Relaxed structures from a DFT study of these cases:
- an O dangling bond (backed by two Hf) with added H near the interface of amorphous HfO2 on monolayer WSe2
- an O dangling bond (backed by two Hf) near the interface of amorphous HfO2 on monolayer WSe2

They can include metastable forms and reference structures, such as a clean host or a free molecule. Learned potentials proposed many of the starting structures, and made any amorphous part.

A periodic cell (H8Hf50O104Se32W16), relaxed in r2SCAN+rVV10:
210
Lattice="13.1978 0 0 0 11.4296 0 0 0 20.1295" pbc="T T T"
Se 7.004 3.477 1.548
Se 8.67 6.361 1.543
Se 2.042 0.615 1.623
Se 8.687 0.621 1.552
Se 11.98 0.627 1.594
Se 5.344 0.65 1.602
Se 0.415 3.477 1.595
Se 3.678 3.457 1.615
Se 10.35 3.474 1.555
Se 2.053 6.342 1.609
Se 5.318 6.335 1.574
Se 11.992 6.327 1.591
Se 0.411 9.199 1.592
Se 3.678 9.234 1.611
Se 7.027 9.224 1.565
Se 10.338 9.21 1.575
W 8.683 2.533 3.204
W 7.017 5.393 3.199
W 10.32 5.383 3.216
W 5.356 8.266 3.214
W 8.675 8.262 3.221
W 7.031 11.126 3.232
W 10.322 11.109 3.248
W 2.041 2.516 3.286
W 11.961 2.53 3.261
W 5.364 2.552 3.256
W 0.408 5.381 3.268
W 3.688 5.378 3.259
W 2.054 8.25 3.266
W 11.964 8.237 3.252
W 0.406 11.092 3.286
W 3.707 11.116 3.284
Se 8.674 0.647 4.9
Se 11.951 0.63 4.938
Se 5.397 0.655 4.935
Se 0.392 3.488 4.944
Se 3.694 3.479 4.928
Se 7.059 3.499 4.862
Se 10.298 3.495 4.897
Se 2.046 6.346 4.923
Se 5.369 6.348 4.86
Se 8.662 6.342 4.862
Se 11.943 6.332 4.923
Se 0.403 9.181 4.944
Se 3.724 9.192 4.914
Se 7.016 9.207 4.884
Se 10.31 9.198 4.915
Se 2.053 0.612 4.962
H 5.485 6.994 7.123
O 5.511 3.541 7.303
H 8.427 6.885 7.375
H 0.339 0.246 7.587
H 2.421 5.344 7.58
O 3.25 5.83 7.698
O 0.938 2.058 7.79
O 11.009 2.501 7.846
O 0.098 10.752 7.762
O 3.504 9.212 7.932
O 8.312 7.576 8.043
Hf 5.983 1.782 8.115
O 5.506 6.782 8.07
O 4.056 1.022 8.271
O 13.184 5.049 8.402
O 7.99 1.379 8.474
O 1.115 7.73 8.516
Hf 12.714 3.183 8.626
Hf 4.886 4.752 8.727
Hf 3.103 7.562 8.918
O 11.896 8.58 8.872
O 10.685 6.324 8.999
O 6.05 11.193 8.954
Hf 2.394 1.842 9.088
O 3.208 3.713 9.276
Hf 9.98 8.179 9.312
Hf 0.5 9.612 9.275
Hf 4.136 10.482 9.292
Hf 9.944 2.014 9.368
Hf 12.77 6.665 9.507
O 8.801 3.76 9.617
Hf 6.796 7.536 9.584
O 5.799 2.909 9.741
O 9.89 11.231 9.746
O 2.101 11.297 9.655
O 5.149 8.725 9.925
O 8.134 9.181 9.85
Hf 7.84 11.225 9.884
O 6.39 5.532 10.082
O 11.715 1.371 10.345
O 0.844 2.94 10.257
O 11.374 3.7 10.328
O 3.91 6.065 10.252
O 2.368 8.966 10.374
Hf 9.963 5.177 10.622
O 1.413 6.179 10.69
O 8.84 7.005 10.758
Hf 7.322 3.312 11.014
Hf 2.289 4.421 11.027
O 13.104 10.717 10.97
O 8.383 1.446 11.105
O 13.142 8.182 11.063
O 3.022 1.793 11.164
O 10.495 8.981 11.193
O 11.637 6.147 11.344
O 4.19 10.809 11.402
Hf 11.164 11.118 11.425
O 6.516 7.714 11.728
O 7.065 10.484 11.667
Hf 1.807 11.271 11.767
Hf 12.625 2.699 11.857
Hf 5.169 6.054 11.883
Hf 1.749 7.819 11.985
O 8.914 4.303 12.134
Hf 8.471 8.733 12.113
O 6.308 1.944 12.322
O 6.399 4.503 12.443
O 3.768 4.601 12.379
O 3.8 7.788 12.428
Hf 4.417 1.302 12.487
O 0.889 4.204 12.469
Hf 5.281 9.351 12.458
Hf 11.727 7.711 12.613
O 0.759 1.323 12.726
O 11.263 1.274 12.791
O 9.373 10.679 12.879
O 1.466 9.636 12.993
Hf 7.645 0.521 13.131
O 2.97 0.243 13.441
O 11.799 3.755 13.399
O 0.466 7.204 13.491
O 9.788 8.081 13.521
O 11.913 9.651 13.497
O 5.61 11.293 13.567
O 7.156 8.984 13.736
O 8.536 2.255 13.823
Hf 7.837 4.243 13.915
O 3.724 2.528 14.023
O 5.179 6.287 14.028
O 8.001 6.244 14.079
O 11.484 6.258 14.142
Hf 0.082 5.128 14.2
Hf 10.517 2.439 14.276
Hf 1.908 1.642 14.504
Hf 4.224 4.418 14.481
O 4.741 9.006 14.54
O 2.581 5.642 14.556
Hf 0.436 9.624 14.783
Hf 10.263 10.042 14.804
O 0.711 3.222 14.922
O 6.202 3.898 15.042
Hf 6.609 7.539 15.045
O 9.596 4.278 15.138
O 7.681 11.331 15.102
Hf 9.773 6.498 15.163
Hf 3.408 7.355 15.207
O 10.181 0.67 15.302
O 1.282 11.326 15.414
Hf 5.601 10.712 15.508
O 1.857 8.572 15.725
O 12.026 10.37 15.873
O 10.215 8.342 15.95
O 11.492 2.597 16.111
O 13.084 5.234 16.239
O 5.114 7.112 16.338
O 7.926 6.876 16.411
O 2.32 2.102 16.511
O 6.042 1.13 16.597
O 4.193 4.051 16.561
O 6.608 9.32 16.562
O 3.994 11.05 16.786
Hf 8.321 0.746 16.902
O 8.116 2.833 16.852
Hf 0.198 3.247 16.952
Hf 6.181 3.377 17.033
O 2.864 6.638 17.026
Hf 11.406 0.54 17.115
O 10.146 5.821 17.114
O 12.693 7.956 17.142
O 9.678 10.556 17.094
Hf 10.059 3.702 17.277
Hf 1.951 0.153 17.417
O 0.089 1.179 17.58
Hf 1.555 7.989 17.836
Hf 10.799 8.807 17.86
O 9.961 1.644 17.977
O 6.432 5.132 17.981
Hf 3.199 3.126 18.122
Hf 12.308 6.089 18.095
O 11.844 4.041 18.226
Hf 4.682 6.471 18.162
Hf 8.145 6.414 18.29
O 1.375 9.948 18.304
Hf 5.08 0.494 18.382
O 1.392 3.744 18.428
O 7.312 0.008 18.481
Hf 7.013 9.391 18.524
O 5.224 2.573 18.634
O 8.802 8.366 18.588
O 11.77 10.482 18.645
O 3.118 1.116 18.795
H 12.723 10.359 18.834
O 8.951 4.541 18.927
O 6.393 7.463 18.87
O 3.542 8.056 18.902
O 0.803 6.575 18.975
O 3.589 4.999 19.139
O 11.083 7.285 19.087
H 4.022 8.884 19.155
O 5.227 10.099 19.16
H 2.672 5.321 19.268
H 8.407 3.964 19.48

A periodic cell (H8Hf50O104Se32W16), relaxed in HSE06+D3(BJ):
210
Lattice="13.1978 0 0 0 11.4296 0 0 0 20.1295" pbc="T T T"
Se 2.044 0.654 1.634
Se 5.342 0.689 1.618
Se 8.687 0.665 1.563
Se 11.981 0.665 1.602
Se 0.415 3.516 1.604
Se 3.68 3.496 1.625
Se 7.003 3.514 1.56
Se 10.349 3.512 1.57
Se 2.048 6.385 1.624
Se 5.314 6.375 1.583
Se 8.673 6.397 1.554
Se 11.991 6.368 1.602
Se 0.417 9.238 1.609
Se 10.341 9.249 1.585
Se 3.672 9.276 1.624
Se 7.03 9.263 1.577
W 8.678 2.575 3.205
W 7.016 5.432 3.191
W 10.32 5.423 3.214
W 5.355 8.31 3.206
W 8.676 8.299 3.214
W 11.966 8.276 3.249
W 10.321 11.149 3.242
W 7.034 11.165 3.226
W 2.042 2.556 3.279
W 5.364 2.594 3.253
W 11.963 2.567 3.256
W 0.403 5.417 3.265
W 3.688 5.414 3.251
W 2.059 8.292 3.272
W 0.406 11.133 3.282
W 3.705 11.152 3.284
Se 5.368 6.395 4.827
Se 8.66 6.38 4.843
Se 2.052 0.655 4.943
Se 5.399 0.693 4.91
Se 8.673 0.687 4.882
Se 11.949 0.668 4.918
Se 0.393 3.524 4.924
Se 3.694 3.518 4.907
Se 7.051 3.547 4.852
Se 10.298 3.534 4.881
Se 2.042 6.378 4.902
Se 11.941 6.371 4.906
Se 0.402 9.223 4.928
Se 3.733 9.232 4.908
Se 7.017 9.246 4.862
Se 10.31 9.238 4.893
H 5.861 6.595 7.047
H 2.858 5.57 7.085
O 5.435 3.421 7.299
H 8.474 7.045 7.319
H 0.318 0.271 7.573
O 3.52 5.959 7.663
O 0.063 10.783 7.737
O 0.917 2.068 7.793
O 10.969 2.5 7.863
O 6.12 6.279 7.921
O 8.377 7.726 7.994
O 3.111 9.304 7.961
Hf 5.955 1.712 8.116
O 4.021 0.955 8.27
O 7.967 1.329 8.468
O 13.092 5.036 8.454
O 1.036 7.706 8.508
Hf 12.676 3.165 8.641
Hf 4.968 4.684 8.76
Hf 3.022 7.561 8.932
O 11.88 8.615 8.892
O 10.646 6.363 9.011
O 6.018 11.147 8.977
Hf 2.381 1.846 9.077
Hf 0.531 9.625 9.207
Hf 4.08 10.436 9.249
O 3.195 3.713 9.276
Hf 9.971 8.227 9.326
Hf 9.896 2.002 9.376
O 5.081 8.512 9.368
Hf 12.723 6.681 9.517
Hf 6.819 7.472 9.495
O 8.762 3.738 9.634
O 5.807 2.872 9.734
O 2.062 11.299 9.666
O 9.859 11.215 9.767
O 8.098 9.181 9.873
Hf 7.804 11.212 9.905
O 6.414 5.461 10.211
O 3.978 6.081 10.191
O 11.693 1.365 10.339
O 0.831 2.922 10.26
O 11.322 3.684 10.354
O 2.347 8.966 10.416
Hf 9.921 5.181 10.598
O 1.475 6.215 10.633
O 8.788 7.017 10.742
O 13.078 10.685 10.944
Hf 2.263 4.434 11.001
O 8.362 1.45 11.101
O 3.03 1.727 11.138
Hf 7.281 3.322 11.054
O 13.12 8.142 11.091
O 10.467 8.984 11.223
O 11.58 6.138 11.348
O 4.255 10.704 11.366
Hf 11.153 11.113 11.412
O 6.381 7.816 11.608
O 7.073 10.486 11.715
Hf 12.601 2.685 11.849
Hf 1.76 11.247 11.751
Hf 5.162 6.069 11.878
Hf 1.724 7.812 12.006
O 8.828 4.362 12.12
Hf 8.436 8.739 12.102
O 6.292 1.903 12.32
O 0.844 4.222 12.435
O 3.714 4.663 12.358
Hf 4.412 1.234 12.456
O 3.784 7.803 12.455
O 6.291 4.446 12.553
Hf 11.704 7.691 12.625
Hf 5.255 9.341 12.607
O 0.751 1.312 12.713
O 11.262 1.253 12.794
O 9.365 10.669 12.91
O 1.431 9.619 13.006
Hf 7.644 0.518 13.15
O 2.955 0.211 13.402
O 11.766 3.732 13.392
O 0.461 7.118 13.479
O 9.762 8.084 13.535
O 11.922 9.599 13.541
O 5.592 11.277 13.617
O 7.117 8.919 13.726
O 8.543 2.264 13.797
Hf 7.845 4.249 13.937
O 3.732 2.511 13.961
O 5.204 6.322 14.04
O 7.995 6.242 14.122
O 11.455 6.242 14.142
Hf 0.024 5.09 14.181
Hf 10.511 2.41 14.288
Hf 4.313 4.388 14.428
Hf 1.919 1.641 14.477
O 2.684 5.583 14.618
O 4.737 9.004 14.631
Hf 0.45 9.626 14.808
Hf 10.282 10.02 14.808
O 0.688 3.191 14.899
O 6.256 3.907 15.106
O 9.592 4.257 15.15
Hf 6.611 7.527 15.106
O 7.662 11.34 15.125
Hf 9.767 6.495 15.188
O 10.173 0.652 15.315
Hf 3.423 7.305 15.255
O 1.312 11.324 15.413
Hf 5.61 10.728 15.57
O 1.84 8.522 15.728
O 12.039 10.382 15.876
O 10.234 8.331 15.968
O 11.482 2.58 16.122
O 13.068 5.213 16.225
O 5.13 7.066 16.385
O 2.315 2.095 16.488
O 4.233 3.987 16.535
O 7.946 6.878 16.453
O 6.614 9.323 16.604
O 6.059 1.12 16.656
O 4.007 11.064 16.829
Hf 8.328 0.732 16.935
O 8.127 2.811 16.892
Hf 0.198 3.238 16.937
Hf 11.409 0.526 17.127
Hf 6.199 3.39 17.086
O 10.149 5.793 17.12
O 2.881 6.65 17.083
O 9.692 10.545 17.109
O 12.691 7.951 17.171
Hf 10.062 3.684 17.298
Hf 1.954 0.168 17.418
O 0.091 1.178 17.578
Hf 1.549 7.991 17.857
Hf 10.797 8.798 17.882
O 9.97 1.625 17.994
O 6.441 5.141 18.034
Hf 3.209 3.129 18.091
Hf 12.309 6.078 18.092
O 11.854 4.029 18.226
Hf 4.691 6.492 18.225
Hf 8.159 6.418 18.332
O 1.371 9.955 18.289
Hf 5.082 0.504 18.429
O 1.407 3.753 18.39
O 7.33 -0.001 18.521
O 8.804 8.374 18.623
Hf 7.016 9.396 18.571
O 5.22 2.579 18.665
O 11.79 10.466 18.652
O 3.115 1.137 18.793
H 12.746 10.339 18.803
O 6.412 7.466 18.918
O 3.544 8.074 18.945
O 8.961 4.541 18.952
O 0.791 6.577 18.985
O 3.596 4.987 19.14
O 11.063 7.252 19.082
H 2.678 5.298 19.25
H 4.02 8.9 19.189
O 5.234 10.109 19.198
H 8.432 3.975 19.522

A periodic cell (H8Hf50O104Se32W16), relaxed in r2SCAN+rVV10:
210
Lattice="13.1978 0 0 0 11.4296 0 0 0 20.1295" pbc="T T T"
Se 8.654 0.671 1.529
Se 6.972 3.527 1.506
Se 10.315 3.523 1.531
Se 5.28 6.401 1.528
Se 8.644 6.417 1.514
Se 7 9.277 1.546
Se 1.997 0.65 1.59
Se 5.306 0.689 1.572
Se 11.942 0.675 1.575
Se 0.363 3.532 1.56
Se 3.627 3.503 1.582
Se 2.002 6.407 1.573
Se 11.952 6.385 1.564
Se 0.374 9.245 1.579
Se 3.633 9.286 1.596
Se 10.306 9.261 1.553
W 1.973 2.548 3.242
W 5.333 2.598 3.206
W 8.646 2.585 3.177
W 11.921 2.58 3.238
W 0.375 5.434 3.244
W 10.286 5.432 3.192
W 3.645 5.454 3.206
W 6.976 5.45 3.153
W 5.321 8.321 3.187
W 8.643 8.314 3.199
W 11.926 8.286 3.235
W 6.996 11.178 3.208
W 10.285 11.158 3.228
W 2.016 8.294 3.257
W 0.367 11.139 3.268
W 3.665 11.167 3.264
Se 3.62 3.544 4.822
Se 7.021 3.563 4.818
Se 5.328 6.401 4.814
Se 8.62 6.389 4.829
Se 2.01 0.663 4.94
Se 5.361 0.713 4.905
Se 8.636 0.702 4.877
Se 11.912 0.68 4.92
Se 0.348 3.537 4.917
Se 10.26 3.545 4.876
Se 2.019 6.387 4.918
Se 11.908 6.379 4.902
Se 0.364 9.228 4.929
Se 3.693 9.242 4.907
Se 10.273 9.249 4.896
Se 6.981 9.258 4.86
H 4.794 3.459 6.467
H 6.064 6.604 7.022
O 5.355 3.42 7.263
H 8.525 7.128 7.3
H 0.395 0.338 7.548
O 3.732 6.147 7.7
O 0.14 10.844 7.716
O 0.966 2.081 7.764
O 10.991 2.47 7.835
O 6.357 6.231 7.867
O 8.439 7.824 7.966
O 2.856 9.384 8.124
Hf 5.986 1.636 8.158
O 4.028 0.934 8.272
O 7.981 1.31 8.453
O 13.066 5.027 8.452
O 1.042 7.663 8.525
Hf 12.704 3.152 8.62
Hf 4.893 4.896 8.75
Hf 3.03 7.477 8.926
O 11.946 8.647 8.899
O 10.681 6.393 9.028
O 6.026 11.153 9.007
Hf 2.407 1.883 9.091
Hf 0.655 9.634 9.129
O 3.189 3.776 9.172
Hf 10.037 8.266 9.312
O 5.054 8.502 9.297
Hf 4.046 10.443 9.296
Hf 9.954 2.014 9.385
Hf 12.757 6.672 9.546
Hf 6.871 7.498 9.466
O 5.875 2.914 9.634
O 8.773 3.741 9.601
O 9.894 11.212 9.744
O 2.101 11.386 9.784
O 8.135 9.202 9.884
Hf 7.843 11.217 9.918
O 0.845 2.916 10.238
O 6.393 5.546 10.194
O 11.768 1.33 10.302
O 11.302 3.63 10.33
O 3.949 6.046 10.274
Hf 9.932 5.18 10.59
O 1.499 6.167 10.634
O 2.287 9.051 10.582
O 8.78 7.013 10.71
O 13.077 10.586 10.936
Hf 7.302 3.318 11.019
Hf 2.349 4.363 11.012
O 8.395 1.456 11.098
O 3.174 2.053 11.126
O 13.121 8.059 11.16
O 10.499 8.97 11.226
O 11.579 6.069 11.395
O 4.267 10.746 11.372
Hf 11.188 11.091 11.374
O 6.387 7.857 11.591
O 7.063 10.501 11.704
Hf 12.651 2.636 11.831
Hf 1.728 10.999 11.833
Hf 5.201 6.086 11.909
O 8.858 4.341 12.11
Hf 1.733 7.736 12.061
Hf 8.448 8.727 12.081
O 6.284 1.901 12.275
Hf 4.384 1.276 12.445
O 0.897 4.169 12.426
O 3.762 4.661 12.401
O 6.339 4.452 12.507
O 3.819 7.805 12.477
Hf 11.72 7.654 12.645
Hf 5.276 9.368 12.612
O 0.765 1.229 12.673
O 11.265 1.228 12.77
O 9.368 10.663 12.884
Hf 7.64 0.521 13.14
O 1.369 9.486 13.148
O 11.779 3.712 13.349
O 2.953 0.154 13.386
O 0.465 7.063 13.547
O 9.756 8.036 13.499
O 5.608 11.3 13.631
O 7.155 8.938 13.721
O 11.911 9.538 13.655
O 8.551 2.256 13.796
Hf 7.846 4.237 13.922
O 3.693 2.468 14.004
Hf 0.049 5.045 14.139
O 7.985 6.236 14.086
O 5.229 6.301 14.067
O 11.463 6.205 14.166
Hf 10.529 2.406 14.261
Hf 4.277 4.352 14.438
Hf 1.875 1.533 14.476
O 2.674 5.58 14.612
O 4.795 9 14.634
Hf 10.234 10.041 14.781
O 0.679 3.116 14.862
Hf 0.345 9.424 15.042
O 6.242 3.874 15.075
O 9.604 4.266 15.139
Hf 9.762 6.498 15.15
Hf 6.638 7.532 15.09
O 7.704 11.344 15.121
O 10.202 0.66 15.317
Hf 3.485 7.286 15.253
O 1.223 11.242 15.455
Hf 5.629 10.729 15.567
O 2.042 8.588 15.776
O 10.151 8.36 15.936
O 11.93 10.324 16.018
O 11.502 2.6 16.109
O 13.161 5.191 16.166
O 7.951 6.83 16.437
O 5.184 7.103 16.406
O 2.295 2.079 16.492
O 4.227 3.982 16.541
O 6.07 1.138 16.639
O 6.681 9.338 16.593
O 12.871 8.024 16.838
O 4.013 11.067 16.817
Hf 8.316 0.78 16.938
O 8.135 2.862 16.877
Hf 0.241 3.221 16.915
Hf 6.198 3.393 17.073
O 10.218 5.844 17.092
O 2.945 6.59 17.082
Hf 11.4 0.579 17.15
O 9.618 10.606 17.188
Hf 10.095 3.731 17.261
Hf 1.951 0.151 17.421
O 0.088 1.189 17.611
Hf 1.675 8.011 17.833
Hf 10.818 8.906 17.791
Hf 12.369 6.126 17.909
O 9.971 1.692 18.006
Hf 3.217 3.116 18.097
O 6.448 5.137 18.051
O 11.9 4.101 18.179
Hf 4.735 6.483 18.229
Hf 8.168 6.433 18.321
O 1.388 9.954 18.327
Hf 5.09 0.502 18.422
O 1.422 3.767 18.389
O 7.314 0.057 18.539
Hf 7.096 9.432 18.545
O 8.874 8.366 18.599
O 5.236 2.579 18.667
O 11.755 10.542 18.706
O 3.122 1.126 18.801
O 9.006 4.577 18.926
O 0.803 6.618 18.886
O 11.275 7.415 18.948
O 6.462 7.5 18.904
O 3.603 8.092 18.928
H 12.701 10.416 18.912
O 3.622 4.981 19.142
H 4.11 8.923 19.146
H 2.697 5.294 19.22
O 5.27 10.089 19.16
H 8.466 3.984 19.466
